Relaxed structures from a DFT study of interstitial F at the Σ7 (321)[-111] symmetric tilt grain boundary in CsCl-type NiAl

They can include metastable forms and reference structures, such as a clean host or a free molecule. Learned potentials proposed many of the starting structures, and made any amorphous part.

A periodic cell (Al102FNi102), relaxed in r2SCAN with the first 30 atoms held:
205
Lattice="8.267 -6.1864 0 6.6136 6.1864 0 0 0 26.4882" pbc="T T T"
Ni 4.889 -1.065 0.619
Ni 9.85 -1.065 0.619
Al 2.415 -1.02 0.623
Al 7.375 -1.02 0.623
Al 12.336 -1.02 0.623
Ni 6.543 5.121 0.619
Al 7.396 -4.945 1.087
Al 4.09 1.241 1.087
Al 9.05 1.241 1.087
Ni 1.607 1.285 1.193
Ni 6.567 1.285 1.193
Ni 11.527 1.285 1.193
Al 2.444 1.019 24.663
Al 7.404 1.019 24.663
Al 12.364 1.019 24.663
Ni 3.351 -1.249 24.97
Al 5.839 -1.201 24.968
Ni 8.311 -1.249 24.97
Al 10.8 -1.201 24.968
Ni 13.272 -1.249 24.97
Al 7.493 4.985 24.968
Ni 8.145 -5.233 25.117
Ni 4.839 0.953 25.117
Ni 9.799 0.953 25.117
Ni 6.596 -3.211 26.038
Al 9.125 -3.242 26.006
Al 5.818 2.944 26.006
Al 10.779 2.944 26.006
Ni 3.29 2.975 26.038
Ni 8.25 2.975 26.038
Ni 6.434 -2.783 2.058
Ni 11.392 -2.782 2.058
Al 3.999 -2.746 2.133
Al 8.958 -2.745 2.123
Al 5.656 3.439 2.131
Ni 8.09 3.403 2.071
Al 0.776 -0.509 2.789
Ni 3.27 -0.476 2.776
Al 5.735 -0.506 2.792
Ni 8.231 -0.472 2.77
Al 10.695 -0.499 2.785
Ni 13.19 -0.468 2.76
Ni 8.157 -4.516 3.505
Al 2.382 1.669 3.539
Ni 4.847 1.667 3.518
Ni 9.811 1.672 3.526
Al 12.3 1.672 3.54
Al 7.343 1.666 3.551
Al 7.356 -2.292 4.3
Ni 9.848 -2.292 4.328
Al 12.314 -2.291 4.29
Al 9.014 3.893 4.319
Ni 4.897 -2.304 4.351
Ni 6.544 3.88 4.353
Ni 11.511 -0.078 5.049
Ni 1.592 -0.084 5.054
Al 4.07 -0.093 5.084
Ni 6.553 -0.1 5.064
Al 9.03 -0.082 5.078
Al 13.985 -0.087 5.051
Ni 6.549 -4.063 5.829
Al 9.028 -4.067 5.818
Ni 3.244 2.12 5.83
Al 5.717 2.094 5.835
Ni 8.206 2.117 5.855
Al 10.68 2.115 5.858
Ni 3.26 -1.865 6.617
Al 5.737 -1.865 6.63
Ni 8.227 -1.876 6.58
Al 10.699 -1.848 6.58
Ni 4.918 4.306 6.557
Al 7.403 4.331 6.617
Ni 8.172 -5.819 7.301
Al 2.4 0.349 7.325
Al 7.361 0.331 7.332
Al 12.322 0.356 7.322
Ni 4.867 0.326 7.389
Ni 9.83 0.341 7.383
Al 7.383 -3.623 8.119
Ni 9.879 -3.57 8.13
Al 4.089 2.547 8.119
Ni 6.565 2.548 8.133
Al 9.05 2.554 8.141
Ni 4.919 -3.602 8.203
Ni 11.576 -1.45 8.819
Al 5.759 4.766 8.815
Ni 6.64 -1.437 8.914
Al 9.079 -1.403 8.937
Ni 8.291 4.759 8.928
Al 4.122 -1.405 8.975
Al 9.01 -5.372 9.51
Al 5.697 0.724 9.624
Al 10.671 0.711 9.62
Ni 13.109 0.746 9.591
Ni 3.168 0.792 9.574
Ni 8.126 0.756 9.582
Ni 8.26 -3.148 10.399
Ni 4.986 3.049 10.406
Al 7.471 3.032 10.427
Ni 9.935 2.999 10.417
Al 5.791 -3.081 10.489
Al 10.727 -3.079 10.455
Ni 6.634 5.273 10.932
Al 12.366 -1.023 11.227
Al 2.538 -1.048 11.405
Al 7.522 -1.03 11.419
Al 7.427 -4.994 11.739
Ni 1.591 1.2 11.688
Al 4.086 1.192 11.708
Ni 6.611 1.244 11.724
Al 9.094 1.159 11.719
Ni 11.578 1.219 11.743
Ni 10.07 -0.965 11.943
Ni 5.135 -0.943 11.862
Al 4.189 -2.955 12.748
Al 5.733 3.169 12.73
Ni 6.678 -2.976 12.815
Al 9.114 -2.953 12.752
Ni 11.643 -2.948 12.781
Ni 8.452 3.109 12.814
F 6.517 4.797 13.056
Ni 8.338 -4.936 13.939
Al 2.527 1.038 13.854
Al 7.513 1.029 13.874
Ni 10.018 1.044 13.885
Al 12.485 0.989 13.908
Ni 5.023 1.064 13.862
Al 5.828 -1.236 14.336
Ni 3.342 -1.292 14.369
Ni 8.304 -1.284 14.431
Al 10.78 -1.246 14.363
Al 7.555 4.997 14.575
Ni 13.148 -1.335 14.758
Ni 8.415 2.798 15.324
Ni 6.763 -3.379 15.359
Al 9.222 -3.369 15.434
Al 5.896 2.716 15.432
Al 10.858 2.748 15.383
Ni 3.452 2.768 15.363
Al 4.185 0.497 16.041
Ni 6.648 0.467 16.024
Al 9.138 0.516 16.052
Ni 11.597 0.487 16.075
Al 14.106 0.526 16.087
Ni 1.712 0.574 16.066
Al 2.584 -1.651 16.812
Ni 5.072 -1.673 16.775
Al 7.534 -1.652 16.825
Ni 10.017 -1.636 16.831
Ni 6.704 4.51 16.82
Al 12.463 -1.682 16.933
Al 5.861 -3.883 17.59
Ni 8.327 -3.865 17.646
Al 2.56 2.314 17.62
Al 7.522 2.288 17.585
Ni 9.986 2.309 17.614
Ni 5.021 2.28 17.657
Ni 3.383 0.097 18.323
Al 5.861 0.078 18.348
Ni 8.338 0.092 18.334
Al 0.898 0.097 18.359
Al 10.815 0.102 18.38
Ni 13.296 0.112 18.362
Al 4.211 -2.104 19.116
Ni 6.691 -2.122 19.128
Al 9.169 -2.099 19.144
Al 5.864 4.08 19.144
Ni 8.335 4.071 19.098
Ni 11.638 -2.121 19.176
Al 7.498 -4.322 19.914
Ni 9.963 -4.308 19.893
Al 4.188 1.848 19.915
Ni 6.659 1.865 19.872
Al 9.151 1.862 19.893
Ni 11.624 1.884 19.88
Al 2.583 -0.351 20.599
Al 7.545 -0.347 20.607
Al 12.505 -0.341 20.622
Ni 5.08 -0.344 20.654
Ni 10.039 -0.335 20.672
Ni 6.732 5.859 20.663
Al 5.862 -2.554 21.411
Al 10.818 -2.556 21.431
Al 7.517 3.632 21.398
Ni 9.999 3.594 21.443
Ni 8.342 -2.592 21.464
Ni 5.035 3.591 21.456
Ni 6.608 -4.754 22.182
Al 9.126 -4.791 22.239
Ni 3.297 1.425 22.18
Al 5.82 1.395 22.228
Ni 8.26 1.433 22.165
Al 10.78 1.403 22.229
Ni 1.836 -0.782 22.848
Ni 6.795 -0.776 22.852
Ni 11.756 -0.77 22.86
Al 4.255 -0.729 22.883
Al 9.216 -0.717 22.892
Al 5.911 5.46 22.886
Al 7.475 -3.125 23.742
Ni 4.992 -3.029 23.669
Ni 9.949 -3.031 23.675
Al 4.171 3.06 23.74
Al 9.13 3.062 23.734
Ni 6.646 3.159 23.661

A periodic cell (Al102FNi102), relaxed in r2SCAN with the first 30 atoms held:
205
Lattice="8.267 -6.1864 0 6.6136 6.1864 0 0 0 26.4882" pbc="T T T"
Ni 4.889 -1.065 0.619
Ni 9.85 -1.065 0.619
Al 2.415 -1.02 0.623
Al 7.375 -1.02 0.623
Al 12.336 -1.02 0.623
Ni 6.543 5.121 0.619
Al 7.396 -4.945 1.087
Al 4.09 1.241 1.087
Al 9.05 1.241 1.087
Ni 1.607 1.285 1.193
Ni 6.567 1.285 1.193
Ni 11.527 1.285 1.193
Al 2.444 1.019 24.663
Al 7.404 1.019 24.663
Al 12.364 1.019 24.663
Ni 3.351 -1.249 24.97
Al 5.839 -1.201 24.968
Ni 8.311 -1.249 24.97
Al 10.8 -1.201 24.968
Ni 13.272 -1.249 24.97
Al 7.493 4.985 24.968
Ni 8.145 -5.233 25.117
Ni 4.839 0.953 25.117
Ni 9.799 0.953 25.117
Ni 6.596 -3.211 26.038
Al 9.125 -3.242 26.006
Al 5.818 2.944 26.006
Al 10.779 2.944 26.006
Ni 3.29 2.975 26.038
Ni 8.25 2.975 26.038
Ni 6.422 -2.784 2.056
Ni 11.389 -2.784 2.07
Al 3.988 -2.746 2.124
Al 8.954 -2.747 2.129
Al 5.644 3.438 2.134
Ni 8.08 3.401 2.057
Al 0.766 -0.509 2.791
Ni 3.262 -0.472 2.772
Al 5.726 -0.501 2.788
Ni 8.224 -0.467 2.762
Al 10.688 -0.509 2.791
Ni 13.183 -0.478 2.775
Ni 8.14 -4.522 3.513
Ni 4.839 1.67 3.529
Al 7.327 1.671 3.546
Ni 9.798 1.669 3.51
Al 12.288 1.666 3.539
Al 2.369 1.666 3.55
Ni 4.87 -2.297 4.332
Al 7.334 -2.292 4.286
Ni 9.832 -2.302 4.348
Al 12.303 -2.296 4.319
Al 8.993 3.891 4.302
Ni 6.533 3.881 4.351
Ni 1.575 -0.101 5.061
Al 4.051 -0.087 5.083
Ni 6.532 -0.081 5.058
Al 9.008 -0.084 5.061
Ni 11.494 -0.083 5.059
Al 13.97 -0.096 5.086
Ni 6.525 -4.07 5.826
Al 8.999 -4.091 5.825
Ni 8.181 2.124 5.84
Al 10.659 2.115 5.828
Ni 3.22 2.111 5.854
Al 5.695 2.112 5.861
Ni 8.191 -1.877 6.545
Ni 3.24 -1.887 6.587
Al 5.708 -1.854 6.59
Al 10.678 -1.859 6.613
Ni 4.877 4.318 6.62
Al 7.361 4.321 6.629
Al 2.37 0.323 7.329
Al 12.288 0.347 7.336
Al 7.335 0.358 7.332
Ni 9.803 0.367 7.328
Ni 8.148 -5.846 7.387
Ni 4.842 0.334 7.393
Ni 9.834 -3.651 8.12
Al 7.358 -3.621 8.101
Al 4.056 2.544 8.148
Al 9.003 2.553 8.139
Ni 4.874 -3.578 8.153
Ni 6.54 2.581 8.207
Ni 6.576 -1.433 8.835
Al 9.013 -1.43 8.797
Al 4.073 -1.407 8.941
Ni 11.539 -1.447 8.938
Ni 8.247 4.742 8.915
Al 5.739 4.786 8.939
Al 8.958 -5.463 9.631
Ni 3.113 0.737 9.579
Al 5.672 0.718 9.631
Ni 8.107 0.739 9.616
Al 10.628 0.78 9.564
Ni 13.06 0.857 9.566
Al 10.71 -3.201 10.413
Ni 8.221 -3.141 10.381
Ni 4.929 3.037 10.445
Ni 9.863 3.036 10.416
Al 5.727 -3.017 10.47
Al 7.395 3.1 10.493
Ni 9.755 -1.021 10.945
Al 12.447 -0.961 11.196
Al 2.486 -1.04 11.424
Al 7.381 -1.009 11.357
Al 7.369 -4.973 11.731
Al 4.091 1.135 11.708
Ni 11.526 1.324 11.689
Al 9.072 1.145 11.766
Ni 1.575 1.213 11.752
Ni 6.565 1.248 11.752
Ni 6.673 5.206 11.846
Ni 5.059 -0.969 11.997
Al 9.035 -2.883 12.706
F 11.392 -1.166 12.734
Al 4.074 -2.951 12.791
Ni 6.638 -2.934 12.811
Al 5.72 3.246 12.802
Ni 8.259 3.186 12.801
Ni 3.262 2.922 12.851
Ni 8.326 -5.122 13.879
Al 2.549 0.951 13.89
Al 7.517 1.023 13.898
Ni 5.045 1.065 13.893
Al 12.473 1.11 13.9
Ni 9.992 1.155 13.947
Al 7.498 4.943 14.33
Al 5.854 -1.231 14.383
Ni 3.368 -1.286 14.473
Ni 8.353 -1.276 14.504
Al 10.8 -1.208 14.531
Ni 13.37 -1.229 14.636
Ni 3.508 2.801 15.349
Ni 6.827 -3.372 15.355
Al 9.272 -3.423 15.351
Al 5.94 2.756 15.418
Ni 8.452 2.808 15.355
Al 10.906 2.786 15.434
Ni 1.716 0.487 16.044
Al 7.532 -5.637 16.091
Al 4.212 0.516 16.072
Ni 6.675 0.488 16.058
Al 9.166 0.522 16.089
Ni 11.65 0.514 16.059
Al 2.608 -1.652 16.834
Al 7.566 -1.652 16.844
Ni 5.101 -1.648 16.817
Ni 6.766 4.533 16.811
Ni 10.043 -1.682 16.855
Al 12.524 -1.659 16.862
Al 5.904 -3.871 17.603
Ni 8.377 -3.86 17.622
Al 2.592 2.295 17.59
Ni 5.052 2.302 17.643
Al 7.547 2.305 17.596
Ni 10.016 2.309 17.64
Ni 3.403 0.096 18.346
Al 0.925 0.103 18.362
Al 5.883 0.098 18.37
Ni 8.36 0.102 18.354
Al 10.846 0.098 18.368
Ni 13.326 0.108 18.351
Al 4.233 -2.098 19.135
Ni 6.709 -2.106 19.138
Al 9.19 -2.098 19.149
Ni 11.667 -2.117 19.137
Al 5.887 4.089 19.131
Ni 8.361 4.079 19.119
Al 7.519 -4.318 19.902
Ni 9.988 -4.306 19.877
Al 4.208 1.86 19.908
Ni 6.677 1.884 19.879
Al 9.169 1.867 19.907
Ni 11.641 1.883 19.882
Al 2.598 -0.344 20.61
Al 7.559 -0.339 20.617
Al 12.52 -0.341 20.612
Ni 5.093 -0.334 20.668
Ni 10.055 -0.328 20.667
Ni 6.745 5.859 20.66
Al 5.875 -2.55 21.415
Al 10.835 -2.551 21.415
Al 7.529 3.639 21.407
Ni 8.356 -2.588 21.459
Ni 5.049 3.598 21.451
Ni 10.01 3.599 21.455
Ni 6.617 -4.752 22.174
Al 9.138 -4.785 22.229
Ni 3.31 1.432 22.175
Al 5.83 1.402 22.23
Ni 8.269 1.437 22.172
Al 10.791 1.403 22.231
Ni 1.842 -0.773 22.853
Ni 6.803 -0.771 22.856
Ni 11.763 -0.773 22.854
Al 4.263 -0.72 22.889
Al 9.224 -0.717 22.89
Al 5.917 5.467 22.886
Al 7.482 -3.125 23.739
Ni 4.997 -3.028 23.67
Ni 9.956 -3.026 23.668
Al 4.175 3.062 23.737
Al 9.135 3.062 23.738
Ni 6.651 3.162 23.665

A periodic cell (Al102FNi102), relaxed in r2SCAN with the first 30 atoms held:
205
Lattice="8.267 -6.1864 0 6.6136 6.1864 0 0 0 26.4882" pbc="T T T"
Ni 4.889 -1.065 0.619
Ni 9.85 -1.065 0.619
Al 2.415 -1.02 0.623
Al 7.375 -1.02 0.623
Al 12.336 -1.02 0.623
Ni 6.543 5.121 0.619
Al 7.396 -4.945 1.087
Al 4.09 1.241 1.087
Al 9.05 1.241 1.087
Ni 1.607 1.285 1.193
Ni 6.567 1.285 1.193
Ni 11.527 1.285 1.193
Al 2.444 1.019 24.663
Al 7.404 1.019 24.663
Al 12.364 1.019 24.663
Ni 3.351 -1.249 24.97
Al 5.839 -1.201 24.968
Ni 8.311 -1.249 24.97
Al 10.8 -1.201 24.968
Ni 13.272 -1.249 24.97
Al 7.493 4.985 24.968
Ni 8.145 -5.233 25.117
Ni 4.839 0.953 25.117
Ni 9.799 0.953 25.117
Ni 6.596 -3.211 26.038
Al 9.125 -3.242 26.006
Al 5.818 2.944 26.006
Al 10.779 2.944 26.006
Ni 3.29 2.975 26.038
Ni 8.25 2.975 26.038
Ni 6.427 -2.779 2.053
Ni 11.389 -2.78 2.063
Al 3.993 -2.741 2.126
Al 8.953 -2.743 2.123
Al 5.65 3.442 2.134
Ni 8.085 3.406 2.062
Al 0.772 -0.503 2.794
Ni 3.269 -0.469 2.77
Al 5.731 -0.494 2.79
Ni 8.228 -0.459 2.762
Al 10.693 -0.499 2.785
Ni 13.188 -0.467 2.77
Ni 8.147 -4.511 3.509
Al 2.376 1.672 3.545
Ni 4.843 1.677 3.529
Ni 9.807 1.678 3.509
Al 12.295 1.678 3.535
Al 7.336 1.681 3.552
Ni 4.878 -2.289 4.336
Al 7.343 -2.277 4.288
Ni 9.834 -2.286 4.329
Al 12.307 -2.284 4.301
Al 8.999 3.899 4.309
Ni 6.534 3.895 4.356
Ni 11.508 -0.066 5.049
Ni 1.583 -0.082 5.067
Al 4.059 -0.081 5.083
Ni 6.542 -0.068 5.064
Al 9.019 -0.064 5.06
Al 13.981 -0.076 5.079
Al 9.013 -4.068 5.816
Ni 6.533 -4.049 5.818
Ni 3.235 2.123 5.84
Al 10.666 2.128 5.834
Al 5.709 2.125 5.863
Ni 8.19 2.131 5.864
Ni 3.244 -1.871 6.605
Al 5.723 -1.835 6.592
Ni 8.215 -1.844 6.554
Al 10.68 -1.839 6.57
Ni 4.883 4.34 6.586
Al 7.377 4.338 6.626
Al 2.391 0.348 7.333
Al 7.351 0.37 7.344
Ni 9.813 0.367 7.342
Al 12.308 0.379 7.33
Ni 8.164 -5.811 7.386
Ni 4.861 0.344 7.389
Al 7.403 -3.567 8.074
Ni 9.866 -3.596 8.105
Al 4.074 2.564 8.119
Al 9.03 2.562 8.149
Ni 4.899 -3.549 8.153
Ni 6.561 2.606 8.226
Ni 6.62 -1.431 8.845
Ni 11.49 -1.425 8.787
Al 4.084 -1.399 8.937
Al 9.061 -1.396 8.884
Al 5.72 4.803 8.86
Ni 8.25 4.762 8.919
Ni 13.112 1.032 9.519
Al 9.02 -5.387 9.59
Al 5.703 0.652 9.643
Ni 8.141 0.739 9.623
Ni 3.163 0.773 9.584
Al 10.68 0.772 9.563
Ni 8.277 -3.111 10.398
Al 10.791 -3.131 10.42
Ni 4.967 2.774 10.359
Ni 9.921 3.028 10.423
Al 5.76 -2.993 10.502
Al 7.463 3.079 10.505
F 13.632 -1.162 10.721
Ni 9.98 -0.989 11.179
Al 2.505 -1.025 11.396
Al 7.449 -1.006 11.375
Al 7.428 -4.91 11.736
Ni 6.601 1.231 11.747
Ni 11.55 1.245 11.692
Ni 1.614 1.277 11.735
Al 4.089 1.148 11.758
Al 9.086 1.18 11.756
Ni 5.098 -0.961 12.012
Al 12.275 -0.982 11.965
Ni 6.933 5.348 12.403
Al 9.128 -2.819 12.732
Al 4.131 -2.973 12.784
Ni 6.697 -2.917 12.839
Al 5.807 3.176 12.816
Ni 11.585 -3.045 12.855
Ni 8.315 3.198 12.858
Ni 8.33 -5.04 13.909
Al 2.517 0.944 13.876
Ni 5.032 1.034 13.911
Al 7.517 0.997 13.901
Al 12.482 1.046 13.874
Ni 10.009 1.062 13.912
Al 5.846 -1.256 14.407
Al 10.782 -1.268 14.444
Ni 13.245 -1.32 14.368
Ni 3.373 -1.322 14.47
Ni 8.324 -1.29 14.539
Al 7.508 4.897 14.561
Ni 6.796 -3.422 15.362
Al 9.245 -3.43 15.396
Ni 3.484 2.724 15.355
Al 5.917 2.717 15.435
Ni 8.447 2.746 15.391
Al 10.884 2.737 15.422
Ni 11.635 0.475 16.044
Ni 1.712 0.496 16.077
Al 4.201 0.475 16.081
Ni 6.674 0.462 16.071
Al 9.166 0.487 16.085
Al 14.117 0.482 16.06
Al 2.594 -1.679 16.846
Ni 5.095 -1.694 16.817
Ni 10.04 -1.69 16.837
Al 12.506 -1.689 16.811
Al 7.552 -1.688 16.854
Ni 6.72 4.494 16.852
Al 5.888 -3.913 17.601
Ni 8.355 -3.905 17.634
Al 2.581 2.282 17.605
Ni 5.043 2.282 17.648
Al 7.536 2.275 17.616
Ni 10.004 2.286 17.646
Ni 13.316 0.065 18.332
Al 0.913 0.072 18.373
Ni 3.389 0.078 18.353
Al 5.872 0.071 18.372
Ni 8.353 0.073 18.355
Al 10.839 0.073 18.361
Al 4.226 -2.12 19.136
Ni 6.701 -2.139 19.136
Al 9.183 -2.125 19.141
Ni 11.66 -2.134 19.126
Al 5.874 4.062 19.146
Ni 8.359 4.05 19.143
Al 7.506 -4.349 19.903
Ni 9.975 -4.326 19.888
Al 4.2 1.844 19.912
Al 9.162 1.841 19.913
Ni 6.672 1.855 19.893
Ni 11.631 1.859 19.877
Al 2.594 -0.359 20.616
Al 7.553 -0.364 20.616
Al 12.515 -0.361 20.608
Ni 5.086 -0.347 20.666
Ni 10.049 -0.348 20.661
Ni 6.745 5.837 20.67
Al 5.868 -2.569 21.411
Al 10.831 -2.566 21.411
Al 7.522 3.618 21.417
Ni 8.35 -2.609 21.452
Ni 5.043 3.581 21.457
Ni 10.001 3.584 21.454
Ni 6.61 -4.768 22.174
Al 9.13 -4.798 22.238
Ni 3.304 1.421 22.181
Al 5.824 1.387 22.24
Ni 8.264 1.418 22.181
Al 10.785 1.389 22.233
Ni 1.838 -0.784 22.855
Ni 6.799 -0.791 22.853
Ni 11.758 -0.784 22.852
Al 4.259 -0.734 22.887
Al 9.22 -0.735 22.884
Al 5.911 5.454 22.887
Al 7.479 -3.131 23.738
Ni 4.994 -3.031 23.667
Ni 9.955 -3.032 23.668
Al 4.172 3.059 23.74
Al 9.133 3.057 23.74
Ni 6.646 3.154 23.67

A periodic cell (Al102FNi102), relaxed in r2SCAN with the first 30 atoms held:
205
Lattice="8.267 -6.1864 0 6.6136 6.1864 0 0 0 26.4882" pbc="T T T"
Ni 4.889 -1.065 0.619
Ni 9.85 -1.065 0.619
Al 2.415 -1.02 0.623
Al 7.375 -1.02 0.623
Al 12.336 -1.02 0.623
Ni 6.543 5.121 0.619
Al 7.396 -4.945 1.087
Al 4.09 1.241 1.087
Al 9.05 1.241 1.087
Ni 1.607 1.285 1.193
Ni 6.567 1.285 1.193
Ni 11.527 1.285 1.193
Al 2.444 1.019 24.663
Al 7.404 1.019 24.663
Al 12.364 1.019 24.663
Ni 3.351 -1.249 24.97
Al 5.839 -1.201 24.968
Ni 8.311 -1.249 24.97
Al 10.8 -1.201 24.968
Ni 13.272 -1.249 24.97
Al 7.493 4.985 24.968
Ni 8.145 -5.233 25.117
Ni 4.839 0.953 25.117
Ni 9.799 0.953 25.117
Ni 6.596 -3.211 26.038
Al 9.125 -3.242 26.006
Al 5.818 2.944 26.006
Al 10.779 2.944 26.006
Ni 3.29 2.975 26.038
Ni 8.25 2.975 26.038
Ni 6.429 -2.781 2.064
Ni 11.387 -2.78 2.057
Al 3.995 -2.743 2.135
Al 8.953 -2.742 2.129
Al 5.65 3.443 2.13
Ni 8.086 3.406 2.067
Al 0.77 -0.501 2.789
Ni 3.264 -0.468 2.771
Al 5.729 -0.501 2.792
Ni 8.226 -0.469 2.771
Al 10.688 -0.497 2.79
Ni 13.187 -0.464 2.767
Ni 8.145 -4.512 3.514
Al 2.37 1.677 3.541
Ni 4.838 1.675 3.516
Al 7.331 1.672 3.547
Ni 9.797 1.678 3.526
Al 12.29 1.677 3.548
Al 7.345 -2.287 4.307
Ni 9.836 -2.285 4.344
Al 12.301 -2.279 4.287
Ni 6.534 3.895 4.349
Al 9 3.903 4.314
Ni 4.879 -2.29 4.356
Ni 1.579 -0.072 5.052
Al 4.056 -0.074 5.08
Ni 6.54 -0.088 5.063
Al 9.017 -0.074 5.084
Ni 11.501 -0.071 5.06
Al 13.978 -0.076 5.076
Ni 6.53 -4.061 5.841
Al 9.002 -4.063 5.838
Ni 3.222 2.148 5.828
Al 5.698 2.11 5.834
Ni 8.18 2.128 5.843
Al 10.658 2.121 5.856
Ni 3.267 -1.857 6.594
Ni 8.208 -1.856 6.592
Al 5.725 -1.849 6.625
Al 10.683 -1.821 6.609
Ni 4.888 4.315 6.553
Al 7.378 4.342 6.62
Al 2.383 0.396 7.311
Al 7.334 0.357 7.335
Al 12.285 0.367 7.335
Ni 8.143 -5.838 7.388
Ni 4.85 0.347 7.387
Ni 9.797 0.36 7.4
Al 7.351 -3.607 8.123
Ni 9.846 -3.524 8.138
Al 4.036 2.562 8.111
Al 9.005 2.57 8.139
Ni 4.883 -3.584 8.197
Ni 6.509 2.582 8.152
Al 5.662 4.784 8.837
Ni 8.408 4.814 8.787
Ni 6.617 -1.422 8.902
Ni 11.554 -1.418 8.92
Al 4.127 -1.386 8.971
Al 9.043 -1.383 8.957
Al 8.994 -5.311 9.546
Al 5.665 0.732 9.633
Ni 3.13 0.789 9.599
Ni 8.086 0.763 9.593
Al 10.614 0.752 9.634
Ni 13.037 0.813 9.585
Ni 8.198 -3.136 10.415
Ni 4.791 2.935 10.371
Al 7.423 3.017 10.438
Ni 9.853 3.072 10.432
F 6.753 4.781 10.408
Al 5.731 -3.026 10.509
Al 10.657 -3.04 10.489
Al 7.469 -1.003 11.432
Al 12.376 -1.024 11.444
Al 2.584 -1.011 11.596
Al 7.395 -4.99 11.724
Ni 1.599 1.244 11.711
Al 4.076 1.186 11.745
Al 9.042 1.21 11.736
Ni 6.555 1.269 11.741
Ni 11.535 1.256 11.726
Ni 5.104 -0.938 12.042
Ni 10.016 -0.935 11.993
Ni 6.791 5.357 12.429
Al 4.106 -2.973 12.79
Ni 6.628 -2.983 12.821
Al 9.053 -2.955 12.777
Ni 11.571 -2.985 12.797
Al 5.73 3.236 12.786
Ni 8.27 3.205 12.835
Ni 8.32 -5.058 13.923
Al 2.514 0.998 13.876
Al 7.502 1.007 13.879
Al 12.475 0.996 13.874
Ni 5.021 1.059 13.894
Ni 9.996 1.053 13.882
Ni 3.378 -1.291 14.436
Al 5.85 -1.259 14.398
Al 10.806 -1.259 14.375
Ni 8.324 -1.289 14.453
Ni 13.284 -1.308 14.478
Al 7.524 4.905 14.555
Ni 6.799 -3.425 15.349
Ni 3.496 2.76 15.333
Al 9.242 -3.431 15.417
Al 5.931 2.725 15.421
Ni 8.463 2.734 15.367
Al 10.891 2.73 15.408
Ni 6.677 0.464 16.048
Ni 11.637 0.463 16.04
Ni 1.724 0.499 16.078
Al 4.205 0.488 16.069
Al 9.17 0.481 16.065
Al 14.127 0.49 16.084
Al 2.605 -1.681 16.827
Ni 5.1 -1.69 16.798
Al 7.563 -1.682 16.823
Ni 10.057 -1.679 16.807
Al 12.518 -1.685 16.826
Ni 6.735 4.491 16.849
Al 5.891 -3.909 17.592
Ni 8.358 -3.898 17.641
Al 2.589 2.29 17.598
Ni 5.051 2.284 17.641
Al 7.546 2.272 17.602
Ni 10.01 2.283 17.632
Ni 3.395 0.081 18.34
Ni 8.357 0.071 18.34
Ni 13.315 0.074 18.347
Al 0.918 0.077 18.371
Al 5.878 0.071 18.357
Al 10.84 0.075 18.357
Al 4.228 -2.118 19.124
Ni 6.708 -2.134 19.121
Al 9.19 -2.118 19.129
Ni 11.665 -2.13 19.128
Al 5.878 4.064 19.144
Ni 8.356 4.055 19.125
Al 7.509 -4.342 19.904
Ni 9.98 -4.321 19.883
Al 4.203 1.845 19.906
Al 9.164 1.843 19.901
Ni 6.673 1.857 19.883
Ni 11.634 1.862 19.871
Al 2.596 -0.359 20.608
Al 7.555 -0.361 20.607
Al 12.514 -0.358 20.612
Ni 5.089 -0.347 20.656
Ni 10.049 -0.347 20.659
Ni 6.744 5.841 20.668
Al 5.871 -2.566 21.404
Al 10.832 -2.564 21.41
Al 7.526 3.62 21.409
Ni 10.005 3.583 21.446
Ni 8.353 -2.604 21.45
Ni 5.045 3.582 21.455
Ni 6.614 -4.764 22.174
Al 9.134 -4.796 22.234
Ni 3.307 1.421 22.176
Al 5.827 1.387 22.233
Ni 8.267 1.42 22.173
Al 10.787 1.391 22.228
Ni 6.8 -0.788 22.85
Ni 1.84 -0.785 22.851
Ni 11.759 -0.783 22.852
Al 4.26 -0.735 22.882
Al 9.221 -0.732 22.884
Al 5.914 5.455 22.886
Al 7.48 -3.129 23.737
Ni 4.996 -3.031 23.665
Ni 9.956 -3.031 23.667
Al 4.174 3.057 23.738
Al 9.135 3.058 23.736
Ni 6.649 3.155 23.667
